Relaxed surfaces of TaWZr2C4 (P63/mmc)

Miller indices refer to the conventional cell with roughly a = 3.2 Å, c = 21.3 Å. A slab's termination, or an adsorbate's site, needn't be the most stable one. Unless it was free, the lattice is the bulk crystal's, which may come from another functional.

A (10-10) slab (32 C, 8 Ta, 8 W and 16 Zr atoms), relaxed in r2SCAN:
64
Lattice="3.1833 0 0 0 21.3198 0 0 0 30.6219" pbc="T T F"
W 0 15.99 7.905
C 1.592 14.689 8.481
C 1.592 17.291 8.481
Zr 0 13.343 9.407
Zr 0 18.637 9.407
C 1.592 11.934 10.3
W 1.592 15.99 10.341
C 1.592 20.045 10.3
C 0 14.734 11.204
C 0 17.245 11.204
Ta 0 10.764 11.322
Ta 0 21.215 11.322
C 1.592 1.246 12.025
C 1.592 9.414 12.025
Zr 1.592 13.403 12.163
Zr 1.592 18.577 12.163
Zr 0 2.637 12.999
Zr 0 8.023 12.999
C 0 11.939 13.01
C 0 20.041 13.01
W 0 15.99 13.057
C 1.592 4.094 13.847
C 1.592 6.566 13.847
Ta 1.592 10.672 13.999
C 1.592 14.767 13.998
C 1.592 17.213 13.998
Ta 1.592 21.307 13.999
W 0 5.33 14.746
C 0 1.317 14.8
C 0 9.343 14.8
Zr 0 13.361 14.894
Zr 0 18.619 14.894
Zr 1.592 2.701 15.728
Zr 1.592 7.959 15.728
C 1.592 11.977 15.822
C 1.592 20.003 15.822
W 1.592 15.99 15.876
Ta 0 0.012 16.623
C 0 4.107 16.624
C 0 6.553 16.624
Ta 0 10.648 16.623
C 0 14.754 16.775
C 0 17.226 16.775
C 1.592 1.279 17.612
W 1.592 5.33 17.565
C 1.592 9.381 17.612
Zr 1.592 13.296 17.623
Zr 1.592 18.683 17.623
Zr 0 2.743 18.459
Zr 0 7.917 18.459
C 0 11.906 18.597
C 0 20.074 18.597
Ta 1.592 0.104 19.3
Ta 1.592 10.556 19.3
C 1.592 4.074 19.418
C 1.592 6.586 19.418
C 0 1.274 20.322
W 0 5.33 20.281
C 0 9.386 20.322
Zr 1.592 2.683 21.215
Zr 1.592 7.977 21.215
C 0 4.029 22.14
C 0 6.631 22.14
W 1.592 5.33 22.717

A (10-12) slab (32 C, 8 Ta, 8 W and 16 Zr atoms), relaxed in r2SCAN:
64
Lattice="3.1833 0 0 0 22.0212 0 0 0 27.9072" pbc="T T F"
Zr 1.592 17.763 7.623
W 0 14.939 8.055
C 1.592 13.522 8.222
C 0 18.866 8.711
Zr 0 11.967 8.802
C 1.592 16.011 9.022
C 1.592 10.337 9.323
Ta 0 8.975 10.066
Ta 1.592 19.795 10.051
Zr 0 17.058 10.258
C 1.592 7.447 10.444
W 1.592 14.307 10.401
C 0 12.861 10.894
C 0 20.942 11.025
Zr 0 5.931 11.069
C 1.592 2.511 11.259
C 1.592 4.048 11.432
C 1.592 18.252 11.438
Zr 1.592 11.328 11.48
C 0 15.27 11.652
C 0 9.695 11.995
Zr 1.592 0.204 12.13
W 0 2.931 12.434
Ta 1.592 8.225 12.668
Ta 0 19.263 12.661
W 0 13.611 12.997
Zr 1.592 16.392 12.961
C 0 6.752 13.145
C 1.592 12.15 13.523
C 0 1.196 13.608
Zr 1.592 5.221 13.78
C 1.592 20.32 13.753
Zr 0 10.588 14.127
C 0 17.51 14.154
C 1.592 14.613 14.299
C 0 3.659 14.385
C 1.592 9.057 14.762
W 1.592 2.197 14.91
Zr 0 21.439 14.946
Ta 0 7.584 15.239
Ta 1.592 18.567 15.246
W 1.592 12.878 15.473
Zr 0 15.605 15.777
C 1.592 6.114 15.913
C 1.592 0.539 16.255
Zr 0 4.481 16.427
C 0 11.761 16.475
C 0 19.578 16.469
C 0 13.298 16.648
Zr 1.592 9.878 16.838
C 1.592 16.889 16.883
C 1.592 2.948 17.014
W 0 1.502 17.506
C 0 8.362 17.463
Zr 1.592 20.772 17.649
Ta 1.592 6.834 17.842
Ta 0 18.035 17.856
C 0 5.472 18.584
C 0 21.819 18.885
Zr 1.592 3.842 19.105
C 1.592 18.964 19.196
C 0 2.287 19.685
W 1.592 0.87 19.852
Zr 0 20.067 20.284

A (10-11) slab (32 C, 8 Ta, 8 W and 16 Zr atoms), relaxed in r2SCAN with the first 38 atoms held:
64
Lattice="3.1833 0 0 1.5916 21.4973 0 0 0 29.6973" pbc="T T F"
Zr 3.183 1.714 11.832
C 1.592 8.477 11.78
C 3.183 16.38 11.876
Zr 1.592 12.404 12.288
Ta 3.183 20.437 12.4
Zr 3.183 6.972 12.512
C 1.592 2.996 12.925
C 3.183 10.899 13.02
Zr 1.592 17.662 12.968
C 1.592 5.454 13.243
C 3.183 0.092 13.476
W 3.183 14.915 13.539
Ta 1.592 9.511 13.767
W 3.183 4.107 13.995
C 3.183 18.931 14.059
C 1.592 13.568 14.292
C 3.183 8.123 14.514
Zr 1.592 1.361 14.567
C 1.592 16.026 14.61
Zr 3.183 12.05 15.022
Ta 1.592 20.083 15.134
Zr 1.592 6.619 15.246
C 3.183 2.643 15.659
Zr 3.183 17.308 15.702
C 1.592 10.546 15.754
C 3.183 5.101 15.977
C 3.183 21.235 16.21
W 1.592 14.562 16.274
Ta 3.183 9.158 16.501
W 1.592 3.754 16.729
C 1.592 18.577 16.793
C 3.183 13.215 17.026
C 1.592 7.77 17.248
Zr 3.183 1.007 17.301
C 3.183 15.673 17.344
Zr 1.592 11.697 17.756
Ta 3.183 19.73 17.868
Zr 3.183 6.265 17.981
Zr 1.592 18.383 7.594
W 3.183 15.594 8.4
C 3.183 19.618 8.539
C 1.592 14.204 8.767
C 1.592 16.779 9.194
Zr 3.183 12.754 9.558
Ta 1.592 20.705 9.776
C 1.592 11.192 10.283
Zr 3.183 17.994 10.261
C 1.592 0.445 10.648
W 1.592 15.256 10.819
Ta 3.183 9.925 11.167
C 1.592 19.311 11.315
C 3.183 13.885 11.518
C 1.592 2.253 18.405
C 3.183 10.174 18.569
C 1.592 4.767 18.728
C 1.592 20.776 18.978
Ta 1.592 8.746 19.112
W 3.183 3.397 19.413
Zr 1.592 0.632 20.012
C 3.183 7.456 19.988
Zr 1.592 5.917 20.691
C 3.183 1.861 21.088
C 3.183 4.457 21.422
W 1.592 3.085 21.819

A (10-13) slab (32 C, 8 Ta, 8 W and 16 Zr atoms), relaxed in r2SCAN with the first 28 atoms held:
64
Lattice="3.1833 0 0 1.5916 22.8677 0 0 0 26.8149" pbc="T T F"
Zr 1.592 15.053 11.278
Ta 3.183 17.883 11.39
Zr 1.592 20.712 11.502
W 1.592 0.649 11.604
C 1.592 10.761 11.585
Zr 3.183 9.112 11.931
C 1.592 7.477 12.282
C 1.592 13.072 12.481
C 3.183 16.024 12.64
Ta 3.183 5.95 12.675
C 1.592 18.744 12.71
C 3.183 21.696 12.87
C 1.592 4.424 13.069
Zr 3.183 2.788 13.42
W 1.592 11.252 13.746
C 1.592 1.139 13.766
Zr 3.183 14.056 13.848
Ta 1.592 16.885 13.96
Zr 3.183 19.715 14.072
C 3.183 9.764 14.155
W 1.592 22.519 14.174
Zr 1.592 8.115 14.501
C 3.183 6.479 14.852
C 3.183 12.075 15.051
Ta 1.592 4.953 15.245
C 1.592 15.027 15.211
C 3.183 17.747 15.28
C 1.592 20.699 15.44
C 3.183 18.019 7.746
Zr 3.183 16.112 8.639
Ta 1.592 18.761 8.843
W 1.592 13.142 8.938
C 3.183 11.692 8.963
Zr 1.592 10.109 9.373
C 3.183 8.428 9.687
C 3.183 14.078 9.979
C 1.592 17.012 10.024
Ta 1.592 6.995 10.24
C 3.183 19.7 10.179
C 3.183 5.439 10.426
C 3.183 0.454 10.46
C 3.183 1.986 10.927
Zr 1.592 3.841 10.861
W 3.183 12.227 11.197
C 3.183 3.414 15.67
Zr 1.592 1.734 15.958
W 3.183 10.203 16.149
C 3.183 0.147 16.379
Zr 1.592 12.822 16.424
Ta 3.183 15.967 16.52
Zr 1.592 18.747 16.631
W 3.183 21.523 16.743
C 1.592 9.015 17.03
Zr 3.183 7.068 17.061
C 1.592 10.549 17.336
C 1.592 5.47 17.492
Ta 3.183 3.898 17.683
C 1.592 16.756 17.9
C 3.183 19.665 17.958
C 1.592 2.46 18.229
Zr 3.183 0.788 18.562
W 1.592 20.628 19.014
C 3.183 22.058 18.984
Zr 3.183 17.729 19.139
